Relaxed surfaces of FeTaO4 (I41md)

Miller indices refer to the conventional cell with roughly a = 6.6 Å, c = 6.1 Å. A slab's termination, or an adsorbate's site, needn't be the most stable one. Unless it was free, the lattice is the bulk crystal's, which may come from another functional.

A (110) slab (4 Fe, 16 O and 4 Ta atoms), relaxed in r2SCAN:
24
Lattice="5.5776 0 0 -2.2683 5.0956 0 0 0 23.78" pbc="T T F"
O 4.225 0.855 7.379
O 0.184 3.431 7.414
Ta -1.003 2.373 8.388
Fe 0.643 5.001 8.402
O 2.74 1.828 9.148
O -1.26 4.286 9.232
O 0.015 1.695 9.8
O 1.658 4.323 9.857
Fe 1.744 2.448 10.643
Ta 3.344 4.902 10.751
O 1.587 0.667 11.602
O 3.299 3.23 11.632
O 0.51 3.23 12.148
O 4.376 0.666 12.178
Ta 0.555 4.902 13.029
Fe -1.045 2.448 13.138
O -1.131 4.322 13.923
O 2.804 1.695 13.98
O 1.53 4.285 14.548
O -0.049 1.827 14.633
Ta 1.786 2.373 15.392
Fe -2.145 5.001 15.378
O 1.437 0.854 16.402
O 2.973 3.43 16.367

A (110) slab with OH added as an adsorbate (4 Fe, 1 H, 17 O and 4 Ta atoms, net moment 1 μB), relaxed in r2SCAN with the first 14 atoms held:
26
Lattice="5.5776 0 0 -2.2683 5.0956 0 0 0 23.78" pbc="T T F"
O 4.225 0.855 6.129
O 0.184 3.431 6.164
Ta -1.003 2.373 7.138
Fe 0.643 5.001 7.152
O 2.74 1.828 7.898
O -1.26 4.286 7.982
O 0.015 1.695 8.55
O 1.658 4.323 8.607
Fe 1.744 2.448 9.393
Ta 3.344 4.902 9.501
O 1.587 0.667 10.352
O 3.299 3.23 10.382
O 4.376 0.666 10.928
O 0.51 3.23 10.898
Fe -1.083 2.505 11.806
Ta 0.604 4.928 11.849
O -1.215 4.152 12.622
O 2.554 1.581 12.724
O -0.292 1.944 13.224
O 1.418 4.114 13.287
Ta 1.537 2.265 14.22
Fe -1.23 3.963 14.561
O 1.197 0.618 15.05
O 2.974 2.93 15.186
O 0.252 3.24 15.577
H 0.689 3.922 16.099

A (110) slab with OH added as an adsorbate (4 Fe, 1 H, 17 O and 4 Ta atoms, net moment 1 μB), relaxed in r2SCAN with the first 14 atoms held:
26
Lattice="5.5776 0 0 -2.2683 5.0956 0 0 0 23.78" pbc="T T F"
O 4.225 0.855 6.129
O 0.184 3.431 6.164
Ta -1.003 2.373 7.138
Fe 0.643 5.001 7.152
O 2.74 1.828 7.898
O -1.26 4.286 7.982
O 0.015 1.695 8.55
O 1.658 4.323 8.607
Fe 1.744 2.448 9.393
Ta 3.344 4.902 9.501
O 1.587 0.667 10.352
O 3.299 3.23 10.382
O 4.376 0.666 10.928
O 0.51 3.23 10.898
Fe -1.064 2.438 11.837
Ta 0.542 4.972 11.809
O -1.048 4.197 12.691
O 2.714 1.63 12.757
O 1.745 4.269 13.224
O -0.034 1.585 13.279
Fe -2.2 4.999 14.004
Ta 1.679 2.441 14.339
O 1.376 0.631 14.995
O 3.19 3.408 15.002
O 0.405 3.194 15.471
H -0.56 3.284 15.526

A (110) slab with OH added as an adsorbate (4 Fe, 1 H, 17 O and 4 Ta atoms, net moment 1 μB), relaxed in r2SCAN with the first 14 atoms held:
26
Lattice="5.5776 0 0 -2.2683 5.0956 0 0 0 23.78" pbc="T T F"
O 4.225 0.855 6.129
O 0.184 3.431 6.164
Ta -1.003 2.373 7.138
Fe 0.643 5.001 7.152
O 2.74 1.828 7.898
O -1.26 4.286 7.982
O 0.015 1.695 8.55
O 1.658 4.323 8.607
Fe 1.744 2.448 9.393
Ta 3.344 4.902 9.501
O 1.587 0.667 10.352
O 3.299 3.23 10.382
O 4.376 0.666 10.928
O 0.51 3.23 10.898
Ta 0.545 4.953 11.789
Fe 4.482 2.428 11.876
O -1.048 4.198 12.692
O 2.735 1.646 12.753
O 1.721 4.279 13.231
O -0.004 1.566 13.282
Fe 3.345 4.932 14.004
Ta 1.638 2.363 14.339
O 3.182 3.395 14.938
O 1.388 0.599 15.05
O 0.47 3.246 15.488
H -0.059 4.056 15.563

A (110) slab (4 Fe, 16 O and 4 Ta atoms), relaxed in HSE06+D4 with the first 14 atoms held:
24
Lattice="5.5776 0 0 -2.2683 5.0956 0 0 0 23.78" pbc="T T F"
O 4.225 0.855 6.129
O 0.184 3.431 6.164
Ta -1.003 2.373 7.138
Fe 0.643 5.001 7.152
O 2.74 1.828 7.898
O -1.26 4.286 7.982
O 0.015 1.695 8.55
O 1.658 4.323 8.607
Fe 1.744 2.448 9.393
Ta 3.344 4.902 9.501
O 1.587 0.667 10.352
O 3.299 3.23 10.382
O 4.376 0.666 10.928
O 0.51 3.23 10.898
Ta 0.551 4.895 11.772
Fe -1.054 2.44 11.876
O 2.811 1.684 12.717
O -1.115 4.319 12.658
O 1.551 4.279 13.269
O -0.039 1.824 13.363
Ta 1.781 2.359 14.122
Fe -2.16 4.992 14.103
O 1.436 0.844 15.12
O 2.957 3.422 15.092

A (110) slab with OH added as an adsorbate (4 Fe, 1 H, 17 O and 4 Ta atoms, net moment 1 μB), relaxed in HSE06+D4 with the first 14 atoms held:
26
Lattice="5.5776 0 0 -2.2683 5.0956 0 0 0 23.78" pbc="T T F"
O 4.225 0.855 6.129
O 0.184 3.431 6.164
Ta -1.003 2.373 7.138
Fe 0.643 5.001 7.152
O 2.74 1.828 7.898
O -1.26 4.286 7.982
O 0.015 1.695 8.55
O 1.658 4.323 8.607
Fe 1.744 2.448 9.393
Ta 3.344 4.902 9.501
O 1.587 0.667 10.352
O 3.299 3.23 10.382
O 4.376 0.666 10.928
O 0.51 3.23 10.898
Fe -1.031 2.435 11.816
Ta 0.539 4.98 11.809
O -1.034 4.199 12.681
O 2.691 1.594 12.77
O 1.747 4.25 13.211
O -0.025 1.573 13.281
Fe -2.205 4.978 13.99
Ta 1.659 2.429 14.329
O 1.345 0.618 14.991
O 3.177 3.397 14.98
O 0.399 3.185 15.46
H -0.561 3.278 15.535
